Relaxed structures: F-43m ZnTe(110) on Pbcn MgTe2O5(001)

3 cells of ZnTe(110) on 1 of MgTe2O5(001), with [1-1-2] along [100]; the film is strained by +0.4% and −3.2% in the plane and +1.3% along its normal. The learned potential PET-MAD placed the film on the substrate, for up to three pairs of terminations. DFT then relaxed up to 6 Å on each side of the interface, with the rest of the substrate held and the rest of the film rigid, and the same atoms of each slab alone.

The interface (14 Mg, 70 O, 55 Te and 27 Zn atoms), relaxed in r2SCAN+rVV10:
166
Lattice="7.2171 0 0 0 10.5865 0 0 0 53.76" pbc="T T F"
Te 6.075 3.821 6.702
Te 4.749 9.116 6.7
O 4.499 4.698 7.044
O 6.326 9.992 7.041
O 5.9 2.233 7.694
O 4.917 7.529 7.692
O 0.078 4.672 7.919
O 3.526 9.963 7.919
Mg 0.074 0.663 8.239
Mg 3.531 5.957 8.239
O 1.459 2.101 8.449
O 2.141 7.391 8.454
O 2.524 4.588 9.284
O 1.083 9.883 9.286
Te 0.975 3.573 9.464
Te 2.631 8.864 9.467
Te 4.531 1.651 9.557
Te 6.293 6.943 9.557
O 6.136 0.743 9.893
O 4.688 6.036 9.895
O 4.928 3.147 10.627
O 5.9 8.439 10.63
O 3.588 0.653 11.017
Mg 3.588 4.689 11.047
O 0.022 5.948 11.015
Mg 0.018 9.984 11.047
O 2.184 3.142 11.438
O 1.425 8.435 11.438
O 1.075 0.698 12.222
O 2.534 5.991 12.222
Te 2.648 1.641 12.482
Te 0.96 6.934 12.482
Te 6.257 3.653 12.551
Te 4.569 8.946 12.551
O 4.683 4.596 12.812
O 6.142 9.889 12.812
O 5.841 2.166 13.607
O 4.985 7.459 13.607
Mg 0 0.598 14.002
O 0 4.642 14.002
Mg 3.609 5.891 14.002
O 3.609 9.936 14.002
O 1.376 2.166 14.397
O 2.232 7.459 14.397
O 2.534 4.596 15.191
O 1.075 9.889 15.191
Te 4.569 1.641 15.521
Te 0.96 3.653 15.452
Te 6.257 6.934 15.521
Te 2.648 8.946 15.452
O 6.142 0.698 15.782
O 4.683 5.991 15.782
O 4.985 3.128 16.576
O 5.841 8.421 16.576
O 3.609 0.651 16.971
Mg 3.609 4.695 16.971
O 0 5.944 16.971
Mg 0 9.989 16.971
O 2.232 3.128 17.366
O 1.376 8.421 17.366
O 1.075 0.698 18.161
O 2.534 5.991 18.161
Te 2.648 1.641 18.422
Te 0.96 6.934 18.422
Te 6.257 3.653 18.491
Te 4.569 8.946 18.491
O 4.683 4.596 18.751
O 6.142 9.889 18.751
O 5.841 2.166 19.546
O 4.985 7.459 19.546
Mg 0 0.598 19.941
O 0 4.642 19.941
Mg 3.609 5.891 19.941
O 3.609 9.936 19.941
O 1.376 2.166 20.336
O 2.232 7.459 20.336
O 2.534 4.596 21.131
O 1.075 9.889 21.131
Te 0.96 3.653 21.391
Te 2.648 8.946 21.391
Te 4.569 1.641 21.46
Te 6.257 6.934 21.46
O 6.154 0.697 21.723
O 4.682 5.994 21.701
O 5.04 3.165 22.422
O 5.807 8.433 22.524
Mg 3.628 4.668 22.86
O 7.176 5.947 22.927
Mg 0.033 10.017 22.922
O 3.693 0.7 23.007
O 2.276 3.12 23.309
O 1.311 8.425 23.289
O 2.559 6.079 23.939
O 1.167 0.685 24.158
Te 0.952 6.926 24.347
Te 2.725 1.686 24.431
Te 4.669 8.889 24.431
Te 6.216 3.546 24.485
O 4.638 4.519 24.628
O 6.249 9.828 24.733
O 5.741 2.042 25.449
O 5.077 7.405 25.455
Mg 3.683 5.963 25.606
Mg 7.198 0.677 25.8
O 6.945 4.65 26.009
O 3.723 10.034 25.959
O 2.357 7.621 26.15
O 1.218 2.267 26.323
O 2.479 4.798 26.633
Te 1.012 3.893 27.234
Te 2.786 9.046 27.265
O 1.167 10.037 27.341
Te 5.408 0.094 29.225
Te 0.601 6.985 29.258
Zn 0.539 9.666 29.265
Te 3.294 3.527 29.509
Zn 2.84 5.996 30.03
Zn 5.525 2.468 30.087
Te 1.902 -0.001 31.461
Zn 4.414 9.848 31.522
Zn 2.147 2.603 31.649
Zn 6.883 6.318 31.584
Te 4.422 7.199 31.663
Te 6.968 3.666 31.772
Te 5.59 0.071 33.759
Zn 5.671 2.687 33.84
Te 3.24 3.601 33.827
Zn 3.247 6.242 33.818
Te 0.805 7.157 33.804
Zn 0.851 9.794 33.753
Te 2.014 0.084 35.977
Zn 2.053 2.714 35.977
Te 6.825 3.613 35.977
Zn 6.864 6.243 35.977
Te 4.42 7.142 35.977
Zn 4.458 9.772 35.977
Te 5.623 0.084 38.156
Zn 5.661 2.714 38.156
Te 3.217 3.613 38.156
Zn 3.255 6.243 38.156
Te 0.811 7.142 38.156
Zn 0.85 9.772 38.156
Te 2.014 0.084 40.334
Zn 2.053 2.714 40.334
Te 6.825 3.613 40.334
Zn 6.864 6.243 40.334
Te 4.42 7.142 40.334
Zn 4.458 9.772 40.334
Te 5.609 0.076 42.527
Zn 5.653 2.709 42.481
Te 3.203 3.605 42.527
Zn 3.247 6.238 42.481
Te 0.798 7.134 42.527
Zn 0.842 9.767 42.481
Te 2.024 0.09 44.646
Te 6.835 3.619 44.646
Te 4.429 7.148 44.646
Zn 2.074 2.731 44.771
Zn 6.885 6.26 44.771
Zn 4.479 9.789 44.771
Zn 5.285 2.429 46.323
Zn 2.88 5.958 46.323
Zn 0.474 9.486 46.323
Te 3.082 3.507 47.067
Te 0.676 7.036 47.067
Te 5.487 10.565 47.067

The strained slab of F-43m ZnTe(110) alone (27 Te and 27 Zn atoms), relaxed in r2SCAN+rVV10:
54
Lattice="7.2171 0 0 0 10.5865 0 0 0 32" pbc="T T F"
Te 3.068 3.503 7.088
Te 0.664 7.029 7.088
Te 5.475 10.559 7.087
Zn 5.271 2.424 7.83
Zn 2.87 5.953 7.828
Zn 0.463 9.48 7.832
Zn 2.062 2.724 9.385
Zn 6.875 6.254 9.385
Zn 4.469 9.782 9.385
Te 2.01 0.081 9.511
Te 6.82 3.611 9.51
Te 4.417 7.139 9.511
Te 5.602 0.068 11.626
Te 3.195 3.598 11.626
Te 0.79 7.127 11.628
Zn 5.645 2.701 11.678
Zn 3.239 6.231 11.678
Zn 0.834 9.759 11.678
Te 2.011 0.081 13.823
Zn 2.05 2.711 13.823
Te 6.822 3.61 13.823
Zn 6.861 6.24 13.823
Te 4.417 7.139 13.823
Zn 4.455 9.768 13.823
Te 5.62 0.081 16.001
Zn 5.658 2.711 16.002
Te 3.214 3.61 16.001
Zn 3.252 6.24 16.002
Te 0.808 7.139 16.001
Zn 0.847 9.768 16.002
Te 2.011 0.081 18.18
Zn 2.05 2.711 18.18
Te 6.822 3.61 18.18
Zn 6.861 6.24 18.18
Te 4.417 7.139 18.18
Zn 4.455 9.768 18.18
Zn 5.65 2.706 20.326
Zn 3.244 6.235 20.326
Zn 0.839 9.764 20.326
Te 5.606 0.073 20.372
Te 3.2 3.602 20.372
Te 0.795 7.131 20.372
Te 2.021 0.087 22.492
Te 6.832 3.616 22.492
Te 4.426 7.145 22.492
Zn 2.071 2.728 22.617
Zn 6.882 6.257 22.617
Zn 4.476 9.786 22.617
Zn 5.282 2.426 24.168
Zn 2.877 5.955 24.168
Zn 0.471 9.483 24.168
Te 3.079 3.504 24.913
Te 0.673 7.033 24.913
Te 5.484 10.561 24.913
